Relaxed structures from a DFT study of interstitial F in amorphous In-Ga oxide (In:Ga = 2:1)

They can include metastable forms and reference structures, such as a clean host or a free molecule. Learned potentials proposed many of the starting structures, and made any amorphous part.

A periodic cell (FGa24In48O108, charge -1), relaxed in r2SCAN:
181
Lattice="13.2815 0 0 0 13.2815 0 0 0 13.2815" pbc="T T T"
O 10.076 8.504 0.146
O 3.229 0.643 0.194
Ga 1.676 1.675 0.243
O 5.444 3.924 0.249
O 8.317 4.978 0.216
O 12.8 9.189 0.179
Ga 7.026 12.032 0.172
In 8.615 1.513 0.299
In 10.031 6.309 0.275
In 0.093 11.189 0.254
O 8.742 12.72 0.295
In 3.582 11.985 0.383
In 11.979 0.66 0.503
In 4.876 1.888 0.531
O 13.255 2.391 0.604
Ga 12.645 4.145 0.596
In 3.196 4.931 0.591
O 6.959 7.718 0.612
In 3.271 8.681 0.632
O 4.381 6.697 0.742
O 2.151 10.638 0.947
O 11.441 11.94 0.899
O 2.81 2.93 1.238
O 5.454 12.086 1.186
Ga 6.984 4.327 1.297
O 10.437 1.688 1.427
O 12.132 6.815 1.362
In 8.501 8.782 1.576
O 7.677 10.739 1.667
O 7.623 2.636 1.765
O 4.728 9.26 1.948
In 11.771 8.847 1.961
In 9.643 11.827 2.049
F 13.163 0.123 2.329
O 11.983 4.284 2.305
O 9.627 6.906 2.284
In 5.618 7.367 2.39
O 2.07 8.159 2.38
O 2.577 5.161 2.54
O 5.07 1.475 2.568
O 13.194 10.581 2.59
O 6.632 5.47 2.695
O 10.05 9.765 2.772
In 5.808 10.804 2.812
In 1.936 10.166 3.044
In 10.777 2.813 3.131
O 8.737 0.083 3.221
In 7.023 1.214 3.211
Ga 2.733 3.319 3.184
In 11.446 6.01 3.343
Ga 2.612 6.754 3.431
O 7.264 8.247 3.41
O 2.348 1.386 3.545
Ga 12.616 12.081 3.535
O 3.583 11.447 3.639
In 4.004 0.187 3.803
In 8.296 6.313 3.768
O 9.666 4.652 3.908
O 4.359 6.962 4.034
O 11.958 8.002 3.957
O 10.865 11.915 4.006
O 6.151 12.664 4.03
O 12.329 1.804 4.225
O 4.233 3.729 4.308
O 1.279 3.462 4.357
Ga 0.853 1.52 4.614
O 1.389 6.561 4.787
O 5.829 10.133 4.815
O 0.552 12.648 4.783
O 6.935 2.456 4.886
In 10.596 9.532 4.87
O 9.933 2.188 5.026
In 9.682 0.048 5.052
O 1.871 9.794 5.099
O 12.271 5.233 5.244
Ga 7.371 8.957 5.179
In 5.119 5.458 5.253
O 9.069 7.833 5.283
Ga 5.162 2.554 5.394
Ga 0.821 4.88 5.365
In 8.528 3.7 5.493
O 7.241 5.495 5.514
In 0.289 8.225 5.503
O 8.252 10.636 5.496
O 12.625 10.099 5.585
Ga 6.729 11.813 5.557
O 4.481 0.914 5.726
In 3.782 10.667 5.707
Ga 11.792 1.939 5.99
Ga 0.714 11.25 6.034
O 11.107 0.325 6.541
O 0.448 1.648 6.497
O 8.167 12.891 6.563
Ga 11.48 5.7 6.844
O 3.847 6.045 6.815
O 11.905 7.549 6.807
O 6.837 8.228 6.818
O 2.334 11.882 6.828
O 5.109 3.689 6.857
O 9.733 5.088 6.947
O 10.344 10.067 6.918
O 5.412 11.709 6.902
O 4.174 9.137 6.973
O 1.277 4.556 7.121
In 8.313 6.737 7.096
O 11.628 3.289 7.279
Ga 8.923 11.148 7.319
Ga 3.234 7.669 7.401
O 1.427 7.947 7.356
O 8.335 2.875 7.533
In 1.351 0.226 7.824
In 4.733 0.221 7.756
In 3.265 4.309 7.895
O 13.149 11.895 7.937
Ga 10.998 8.739 7.951
O 3.045 1.407 8.122
In 5.886 9.636 8.095
Ga 9.976 3.496 8.186
In 8.368 0.787 8.392
In 0.128 3.314 8.45
In 6.51 3.615 8.492
O 9.628 7.654 8.545
O 7.681 10.607 8.549
In 11.523 13.248 8.516
O 6.266 1.434 8.569
O 7.274 5.642 8.596
O 12.188 5.6 8.59
O 9.76 12.188 8.737
In 0.164 7.24 8.815
O 10.247 1.674 9.02
O 3.933 7.512 9.143
O 12.375 9.052 9.143
O 13.187 1.161 9.236
O 2.057 3.452 9.418
O 4.752 4.536 9.435
In 5.672 6.526 9.53
O 4.859 10.492 9.644
In 0.315 10.741 9.649
O 9.917 4.185 9.895
O 4.379 13.154 9.947
O 2.174 9.971 10
O 6.626 8.412 10.075
In 3.019 1.58 10.224
O 1.414 6.448 10.23
O 1.692 12.692 10.161
O 7.893 0.079 10.317
In 8.625 7.996 10.327
Ga 3.355 11.513 10.267
In 8.438 11.395 10.378
O 12.68 3.794 10.486
O 6.794 3.306 10.646
In 11.347 5.57 10.63
In 2.757 8.065 10.718
In 6.176 1.083 10.815
O 9.635 9.751 10.75
In 10.959 2.467 10.904
Ga 0.381 0.522 11.145
In 1.414 4.472 11.14
Ga 5.505 9.955 11.28
Ga 5.067 4.113 11.375
O 9.368 6.375 11.383
O 12.15 7.354 11.366
O 12.6 10.977 11.436
O 4.528 2.278 11.482
In 8.324 4.454 11.468
O 6.121 5.804 11.499
O 11.863 0.776 11.623
O 1.517 2.013 11.633
O 3.372 4.841 11.84
In 11.347 9.303 11.838
O 6.959 10.924 11.915
O 9.229 2.583 11.984
O 4.646 8.442 11.996
O 3.989 11.018 11.951
O 1.974 7.9 12.589
O 11.308 4.789 12.721
Ga 5.723 7.084 12.738
O 6.514 0.762 12.907
In 0.148 7.123 13.038
O 0.681 13.159 12.996
O 0.863 5.078 13.15

A periodic cell (FGa24In48O108, charge -1), relaxed in HSE06:
181
Lattice="13.2815 0 0 0 13.2815 0 0 0 13.2815" pbc="T T T"
O 3.235 0.657 0.228
Ga 1.688 1.694 0.235
O 5.442 3.907 0.246
O 8.327 4.965 0.196
O 10.059 8.498 0.16
O 12.778 9.2 0.194
Ga 7.027 12.048 0.177
In 8.646 1.517 0.314
In 10.023 6.318 0.265
In 0.077 11.189 0.258
O 8.734 12.736 0.336
In 3.562 12 0.389
In 11.994 0.675 0.503
In 4.898 1.876 0.532
O 13.264 2.405 0.571
Ga 12.646 4.16 0.581
In 3.215 4.923 0.597
O 6.965 7.724 0.616
O 4.38 6.703 0.736
In 3.263 8.674 0.666
O 11.447 11.97 0.913
O 2.158 10.643 0.958
O 5.443 12.049 1.166
O 2.808 2.94 1.253
Ga 6.991 4.322 1.276
O 10.459 1.699 1.444
O 12.141 6.824 1.355
In 8.502 8.787 1.593
O 7.599 2.619 1.738
O 7.689 10.739 1.686
O 4.744 9.249 1.945
In 11.773 8.841 1.97
In 9.647 11.84 2.073
F 13.181 0.16 2.331
O 11.989 4.288 2.293
O 9.632 6.895 2.279
In 5.629 7.361 2.384
O 2.09 8.177 2.413
O 2.587 5.168 2.534
O 5.075 1.446 2.561
O 13.203 10.598 2.589
O 6.658 5.477 2.66
O 10.07 9.761 2.799
In 5.804 10.802 2.808
In 10.808 2.819 3.14
In 1.932 10.184 3.051
O 8.715 0.093 3.235
In 7.016 1.219 3.216
Ga 2.745 3.33 3.196
In 11.451 6.001 3.33
Ga 2.622 6.752 3.439
O 7.267 8.234 3.412
Ga 12.615 12.106 3.512
O 2.369 1.401 3.588
O 3.565 11.46 3.665
In 4.011 0.189 3.822
In 8.3 6.304 3.755
O 9.675 4.654 3.909
O 11.973 7.976 3.943
O 4.376 6.938 4.022
O 10.864 11.991 3.959
O 6.142 12.657 4.027
O 12.356 1.851 4.248
O 4.258 3.741 4.305
O 1.311 3.479 4.386
Ga 0.871 1.546 4.64
O 1.399 6.562 4.793
O 5.805 10.127 4.802
O 0.534 12.645 4.783
O 6.943 2.47 4.877
In 10.604 9.434 4.883
In 9.681 0.067 5.046
O 9.947 2.199 5.018
O 1.87 9.789 5.097
Ga 7.349 8.956 5.175
O 12.277 5.24 5.252
In 5.121 5.463 5.268
O 9.059 7.818 5.276
Ga 5.175 2.569 5.397
Ga 0.823 4.89 5.385
In 8.539 3.701 5.489
O 7.241 5.487 5.493
In 0.3 8.217 5.506
O 8.209 10.631 5.513
O 12.621 10.074 5.577
Ga 6.706 11.807 5.556
O 4.503 0.931 5.729
In 3.775 10.658 5.726
Ga 11.798 1.945 6.002
Ga 0.706 11.237 6.003
O 11.101 0.338 6.534
O 0.453 1.635 6.519
O 8.177 12.893 6.557
Ga 11.473 5.714 6.843
O 3.85 6.052 6.82
O 11.879 7.56 6.758
O 6.829 8.219 6.805
O 2.299 11.857 6.829
O 5.101 3.69 6.867
O 9.733 5.083 6.945
O 10.326 10.05 6.893
O 5.387 11.728 6.891
O 4.176 9.143 7.006
O 1.28 4.545 7.138
In 8.298 6.73 7.084
O 11.642 3.288 7.299
Ga 8.914 11.143 7.301
Ga 3.238 7.671 7.424
O 1.428 7.917 7.354
O 8.34 2.872 7.531
In 1.336 0.188 7.84
In 4.735 0.237 7.754
In 3.272 4.331 7.904
Ga 10.996 8.73 7.932
O 13.123 11.885 7.965
O 3.02 1.368 8.129
In 5.897 9.6 8.13
Ga 9.98 3.493 8.182
In 8.366 0.78 8.379
In 0.157 3.26 8.443
In 6.512 3.611 8.494
O 9.609 7.667 8.514
O 7.667 10.614 8.533
In 11.512 13.235 8.496
O 6.269 1.44 8.57
O 7.246 5.628 8.556
O 12.154 5.667 8.599
O 9.759 12.17 8.726
In 0.175 7.245 8.824
O 10.242 1.656 9.012
O 12.379 9.039 9.112
O 13.175 1.147 9.234
O 3.915 7.476 9.169
O 2.071 3.46 9.42
O 4.757 4.525 9.44
In 5.671 6.508 9.534
O 4.85 10.48 9.656
In 0.294 10.725 9.66
O 9.941 4.165 9.898
O 4.372 13.156 9.93
O 6.642 8.368 10.007
O 2.158 9.968 9.996
O 1.672 12.667 10.149
In 3.037 1.593 10.213
Ga 3.334 11.522 10.245
O 7.877 0.057 10.285
O 1.399 6.481 10.262
In 8.627 7.977 10.302
In 8.424 11.378 10.352
O 12.694 3.801 10.458
O 6.812 3.323 10.649
In 11.353 5.568 10.633
In 2.762 8.089 10.735
In 6.186 1.079 10.809
O 9.602 9.735 10.773
In 10.98 2.447 10.875
Ga 0.396 0.51 11.149
In 1.415 4.498 11.124
Ga 5.459 10.03 11.323
Ga 5.072 4.112 11.382
O 9.362 6.362 11.361
O 12.121 7.362 11.385
O 12.581 10.942 11.44
O 4.551 2.269 11.461
In 8.367 4.417 11.47
O 6.076 5.823 11.507
O 11.886 0.789 11.633
O 1.54 1.982 11.619
O 3.359 4.798 11.857
In 11.315 9.299 11.862
O 6.952 10.947 11.912
O 3.957 11.074 11.941
O 9.27 2.559 11.99
O 4.654 8.485 12.007
O 1.973 7.929 12.602
O 11.303 4.809 12.717
Ga 5.72 7.115 12.739
O 6.514 0.75 12.894
In 0.144 7.14 13.026
O 0.685 13.141 12.995
O 0.849 5.097 13.125
